Relaxed surfaces of Sm5Ir2Bi (I4/mcm)

Miller indices refer to the conventional cell with roughly a = 7.9 Å, c = 13.8 Å. A slab's termination, or an adsorbate's site, needn't be the most stable one. Unless it was free, the lattice is the bulk crystal's, which may come from another functional.

A (001) slab (4 Bi, 8 Ir and 20 Sm atoms), relaxed in r2SCAN with the first 16 atoms held:
32
Lattice="7.9677 0 0 0 7.9677 0 0 0 27.5487" pbc="T T F"
Sm 0 0 11.158
Ir 2.861 1.123 11.158
Ir 6.845 2.861 11.158
Sm 3.984 3.984 11.158
Ir 1.123 5.107 11.158
Ir 5.107 6.845 11.158
Sm 5.232 1.248 12.964
Sm 1.248 2.736 12.964
Sm 6.72 5.232 12.964
Sm 2.736 6.72 12.964
Bi 0 0 14.585
Bi 3.984 3.984 14.585
Sm 2.736 1.248 16.206
Sm 6.72 2.736 16.206
Sm 1.248 5.232 16.206
Sm 5.232 6.72 16.206
Bi 0 0 7.867
Bi 3.984 3.984 7.867
Sm 5.342 1.358 9.288
Sm 1.358 2.626 9.288
Sm 6.609 5.342 9.288
Sm 2.626 6.609 9.288
Sm 0 0 17.924
Sm 3.984 3.984 17.924
Ir 5.12 1.136 18.104
Ir 1.136 2.848 18.104
Ir 6.832 5.12 18.104
Ir 2.848 6.832 18.104
Sm 2.723 1.261 19.764
Sm 6.707 2.723 19.764
Sm 1.261 5.245 19.764
Sm 5.245 6.707 19.764

A (001) slab (8 Bi, 16 Ir and 40 Sm atoms), relaxed in r2SCAN:
64
Lattice="7.9677 0 0 0 15.9353 0 0 0 29.1701" pbc="T T F"
Bi 0.03 0.05 7.809
Bi 4.013 3.934 7.809
Sm 5.392 1.361 9.254
Sm 1.408 2.622 9.254
Sm 6.622 5.144 9.356
Sm 2.784 6.526 9.354
Sm 5.244 9.212 9.395
Sm 1.26 10.707 9.395
Sm 6.768 13.393 9.354
Sm 2.639 14.775 9.356
Ir 2.865 9.091 11.025
Ir 6.849 10.828 11.025
Ir 1.089 5.124 11.125
Ir 5.16 6.882 11.079
Ir 1.176 13.037 11.079
Ir 5.072 14.795 11.125
Sm 7.96 0.088 11.195
Ir 2.865 1.099 11.182
Ir 6.849 2.885 11.182
Sm 3.977 3.896 11.195
Sm 0.038 7.936 11.196
Sm 4.022 11.983 11.196
Sm 2.784 6.724 12.922
Sm 5.262 9.233 12.931
Sm 1.278 10.686 12.931
Sm 6.768 13.195 12.922
Sm 5.22 1.198 12.969
Sm 1.236 2.786 12.969
Sm 6.668 5.265 12.963
Sm 2.684 14.655 12.963
Bi 3.984 4.004 14.585
Bi 0 7.982 14.585
Bi 3.984 11.937 14.585
Bi 0 15.915 14.585
Sm 2.748 1.198 16.201
Sm 6.732 2.786 16.201
Sm 1.3 5.265 16.207
Sm 5.184 6.724 16.248
Sm 2.706 9.233 16.239
Sm 6.689 10.686 16.239
Sm 1.2 13.195 16.248
Sm 5.284 14.655 16.207
Sm 0.007 0.088 17.975
Ir 5.103 1.099 17.988
Ir 1.119 2.885 17.988
Sm 3.991 3.896 17.975
Ir 6.879 5.124 18.045
Sm 7.93 7.936 17.974
Sm 3.946 11.983 17.974
Ir 2.895 14.795 18.045
Ir 2.808 6.882 18.091
Ir 5.103 9.091 18.145
Ir 1.119 10.828 18.145
Ir 6.792 13.037 18.091
Sm 1.345 5.144 19.814
Sm 5.184 6.526 19.816
Sm 2.723 9.212 19.775
Sm 6.707 10.707 19.775
Sm 1.2 13.393 19.816
Sm 5.329 14.775 19.814
Sm 2.575 1.361 19.916
Sm 6.559 2.622 19.916
Bi 7.938 0.05 21.361
Bi 3.954 3.934 21.361
